Relaxed crystal structures

SnAsTe3 (R3m), relaxed in r2SCAN+rVV10:
{"group": "R3m", "cell": {"a": 4.131, "c": 30.296}, "sites": [["Sn", "3a", 0, 0, 0], ["As", "3a", 0, 0, 0.2061], ["Te", "3a", 0, 0, 0.3897], ["Te", "3a", 0, 0, 0.5995], ["Te", "3a", 0, 0, 0.8213]]}

NaSn4S8 (C2/m), relaxed in r2SCAN+rVV10:
{"group": "C2/m", "cell": {"a": 12.799, "b": 7.385, "c": 9.232, "beta": 132.94}, "sites": [["Na", "2a", 0, 0, 0], ["Sn", "4h", 0, 0.2542, 0.5], ["Sn", "4i", 0.2597, 0, 0.5168], ["S", "4i", 0.0182, 0, 0.7099], ["S", "4i", 0.4707, 0, 0.2749], ["S", "8j", 0.2255, 0.245, 0.2804]]}

LiSn3Se4 (I4/mmm), relaxed in r2SCAN+rVV10:
{"group": "I4/mmm", "cell": {"a": 5.811, "c": 11.617}, "sites": [["Li", "2a", 0, 0, 0], ["Sn", "2b", 0, 0, 0.5], ["Sn", "4d", 0, 0.5, 0.25], ["Se", "4c", 0, 0.5, 0], ["Se", "4e", 0, 0, 0.2466]]}

Sn5SbTe4 (I4/mmm), relaxed in r2SCAN+rVV10:
{"group": "I4/mmm", "cell": {"a": 4.423, "c": 31.597}, "sites": [["Sn", "2a", 0, 0, 0], ["Sn", "4e", 0, 0, 0.2011], ["Sn", "4e", 0, 0, 0.4031], ["Sb", "2b", 0, 0, 0.5], ["Te", "4e", 0, 0, 0.0995], ["Te", "4e", 0, 0, 0.3003]]}

Sn4Se4Br (I4/m), relaxed in r2SCAN+rVV10:
{"group": "I4/m", "cell": {"a": 9.422, "c": 5.83}, "sites": [["Sn", "8h", 0.095, 0.3121, 0], ["Se", "8h", 0.1928, 0.5979, 0], ["Br", "2a", 0, 0, 0]]}

NaSn4S8 (F-43m), relaxed in r2SCAN+rVV10:
{"group": "F-43m", "cell": {"a": 10.722}, "sites": [["Na", "4a", 0, 0, 0], ["Sn", "16e", 0.622, 0.622, 0.622], ["S", "16e", 0.8642, 0.8642, 0.8642], ["S", "16e", 0.3784, 0.3784, 0.3784]]}
